Relaxed surfaces of Sb2TiO5 (C2/c)

Miller indices refer to the conventional cell with roughly a = 18.0 Å, b = 4.8 Å, c = 5.5 Å, beta = 95.3°. A slab's termination, or an adsorbate's site, needn't be the most stable one. Unless it was free, the lattice is the bulk crystal's, which may come from another functional.

A (110) slab (30 O, 12 Sb and 6 Ti atoms), relaxed in r2SCAN+rVV10:
48
Lattice="5.6513 0 0 -0.9396 9.2581 0 0 0 27.6408" pbc="T T F"
O 3.072 8.369 7.567
Sb 1.564 6.207 7.854
O 3.166 5.146 8.175
O 0.355 4.816 8.797
Sb 0.589 2.416 8.981
Ti 3.315 8.522 9.205
O 4.811 7.256 9.442
O 1.845 7.185 9.579
O 0.059 0.557 9.711
O 2.805 0.541 9.765
O 4.474 2.938 9.794
Sb 4.319 5.278 9.763
Ti 0.465 8.456 10.271
O 1.678 2.871 10.588
Sb 3.351 1.911 11.123
O 3.32 8.294 11.734
O 0.481 8.328 11.928
Sb 1.406 5.038 12.05
O 3.059 4.063 12.592
O 0.249 3.931 13.239
Ti 3.307 7.78 13.333
O 4.73 6.38 13.392
Sb 0.495 1.469 13.498
O 1.89 6.374 13.466
Sb 4.216 4.556 14.143
O 1.882 8.909 14.175
O 4.693 8.903 14.249
Ti 0.465 7.503 14.308
O 4.463 2.094 14.402
O 1.652 1.962 15.049
Sb 3.306 0.986 15.591
O 3.291 6.955 15.712
O 0.452 6.989 15.906
Sb 1.36 4.114 16.517
O 3.034 3.154 17.053
Ti 3.307 6.827 17.37
O 0.237 3.087 17.847
Sb 0.393 0.747 17.878
O 1.907 5.484 17.876
O 4.652 5.468 17.93
O 1.927 8.098 18.062
O 4.613 8.027 18.199
Ti 0.457 6.761 18.436
Sb 4.123 3.609 18.659
O 4.357 1.209 18.844
O 1.546 0.879 19.466
Sb 2.208 9.076 19.787
O 0.7 6.914 20.074
